Relaxed point defects in Rb4HfO4 (P-421c)

Each is one defect in a periodic cell, named by the atoms that it adds and removes. Nearby atoms may have rearranged, and its site needn't be the most stable one. Unless it was free, the lattice is the bulk crystal's, which may come from another functional.

One interstitial H atom (HHf6O24Rb24, charge +1), loosely relaxed in r2SCAN:
55
Lattice="0 7.7351 6.6681 7.7351 0 6.6681 7.7351 7.7351 -6.6681" pbc="T T T"
O 7.791 7.723 -4.929
Rb 10.07 8.46 -3.539
Rb 7.136 9.932 -3.01
O 5.307 4.229 -2.083
O 9.448 7.179 -0.966
O 6.326 8.175 -1.028
Rb 4.608 6.18 -0.214
Rb 11.06 9.421 -0.192
Hf 7.861 7.7 0.082
Rb 5.986 10.712 0.276
Rb 9.088 12.154 0.309
Rb 6.268 3.397 0.442
O 8.291 9.299 1.121
O 7.32 6.185 1.205
O 11.051 12.713 2.117
O 4.224 2.547 2.161
O 11.227 5.327 2.252
O 4.303 9.984 2.319
O 12.118 9.695 2.438
O 3.334 5.644 2.462
Rb 5.442 7.413 2.99
Rb 9.943 7.874 2.996
Rb 13.21 7.135 3.086
Hf 3.74 3.976 3.407
Hf 11.54 11.306 3.384
Hf 3.82 11.531 3.402
Rb 6.784 2.065 3.583
Rb 8.486 13.282 3.669
Rb 7.345 10.054 3.811
Rb 7.91 5.238 3.883
O 9.913 3.295 4.412
O 2.153 3.356 4.391
O 13.067 11.974 4.419
O 9.98 10.992 4.528
O 5.264 4.217 4.607
H 9.097 2.707 5.293
O 9.124 7.125 5.607
O 6.096 8.219 5.62
O 1.697 7.06 5.784
O 8.428 2.257 6.083
Rb 4.257 6.141 6.312
Rb 3.634 9.387 6.253
Rb 12.091 13.836 6.324
Rb 10.807 9.162 6.412
Hf 7.971 0.344 6.504
Hf 7.62 7.694 6.717
Rb 9.459 4.683 7.084
Rb 9.367 12.106 7.142
Rb 6.119 3.555 7.22
O 7.122 6.156 7.836
O 8.205 9.244 7.759
Rb 5.212 6.81 9.669
Rb 9.892 8.274 9.775
Rb 8.127 5.498 10.483
O 6.4 7.693 12.104

One interstitial H atom (HHf6O24Rb24, charge -1), loosely relaxed in r2SCAN:
55
Lattice="0 7.7351 6.6681 7.7351 0 6.6681 7.7351 7.7351 -6.6681" pbc="T T T"
O 7.898 8.819 -5.101
Rb 10.099 8.307 -3.649
Hf 4.185 4.065 -3.352
Rb 7.275 10.106 -2.771
O 5.861 4.587 -2.506
O 9.17 7.177 -1.144
O 6.072 8.227 -0.983
Rb 4.294 6.087 -0.469
Rb 10.914 9.254 -0.328
Hf 7.658 7.646 0.009
Rb 6.172 3.389 0.187
Rb 9.336 12.224 0.207
Rb 6.206 10.991 0.342
O 7.137 13.762 0.711
O 7.227 6.104 1.149
O 8.259 9.181 1.059
O 4.297 2.45 2.149
O 11.167 5.525 2.24
O 12.007 9.913 2.218
O 11.057 13.005 2.218
O 3.273 5.516 2.259
O 4.399 10.143 2.28
Rb 13.384 7.399 2.847
Rb 5.399 7.227 2.993
Rb 10.03 8.055 2.973
Hf 3.791 3.944 3.298
Hf 11.517 11.453 3.317
Rb 8.358 13.253 3.414
Rb 6.744 2.14 3.485
Rb 7.372 9.985 3.654
Rb 8.358 5.172 3.757
O 2.241 3.349 4.338
O 5.318 4.391 4.432
O 9.967 10.988 4.417
O 13.042 11.999 4.407
O 10.683 3.766 4.764
O 6.095 0.425 5.537
H 8.351 2.069 5.627
O 9.203 7.189 5.571
O 6.173 8.339 5.615
O 1.677 7.14 5.718
Rb 12.239 13.834 6.345
Rb 4.494 6.162 6.385
Rb 3.328 9.318 6.373
Rb 11.041 9.271 6.394
Hf 7.716 7.799 6.689
Rb 9.373 12.201 6.948
Rb 6.14 3.11 7.008
Rb 9.221 4.437 7.04
O 8.297 9.355 7.741
O 7.164 6.278 7.791
Rb 5.37 6.866 9.768
Rb 9.933 8.755 9.964
Rb 8.426 5.622 10.301
Hf 7.73 7.744 13.269

One interstitial H atom (HHf6O24Rb24, atomic moments summing to 0.5 μB), loosely relaxed in r2SCAN:
55
Lattice="0 7.7351 6.6681 7.7351 0 6.6681 7.7351 7.7351 -6.6681" pbc="T T T"
O 7.831 8.034 -4.87
Rb 10.115 8.51 -3.499
Rb 7.132 9.945 -2.956
O 5.175 4.158 -1.971
O 6.359 8.083 -1.076
O 9.485 7.13 -0.948
Rb 4.577 6.18 -0.224
Rb 11.079 9.342 -0.175
Hf 7.871 7.62 0.064
Rb 5.983 10.632 0.262
Rb 9.141 12.074 0.3
Rb 6.304 3.399 0.439
O 8.284 9.191 1.139
O 7.299 6.107 1.176
O 4.243 2.596 2.142
O 11.092 12.72 2.104
O 11.09 5.361 2.341
O 4.25 9.968 2.3
O 12.116 9.695 2.431
O 3.327 5.678 2.459
Rb 13.261 7.082 3.006
Rb 5.468 7.423 2.981
Rb 9.958 7.915 3.04
Hf 3.76 4.015 3.396
Hf 11.541 11.306 3.372
Rb 6.794 2.095 3.576
Rb 8.547 13.345 3.554
Rb 7.963 5.246 3.842
Rb 7.298 10.144 3.753
O 9.874 3.251 4.367
O 2.189 3.361 4.378
O 13.063 11.986 4.398
O 9.974 10.98 4.504
O 5.289 4.274 4.582
H 9.061 2.693 5.256
O 6.34 0.072 5.459
O 9.126 7.092 5.63
O 6.099 8.212 5.619
O 1.691 7.106 5.817
O 8.389 2.27 6.042
Rb 3.638 9.415 6.24
Rb 4.24 6.152 6.323
Rb 10.783 9.158 6.414
Rb 12.219 13.773 6.41
Hf 7.939 0.372 6.534
Hf 7.614 7.673 6.722
Rb 9.448 4.648 7.095
Rb 9.407 12.124 7.088
Rb 6.105 3.536 7.214
O 8.211 9.216 7.76
O 7.117 6.144 7.854
Rb 5.215 6.815 9.701
Rb 9.879 8.252 9.787
Hf 11.516 11.521 10.064
Rb 8.102 5.49 10.559
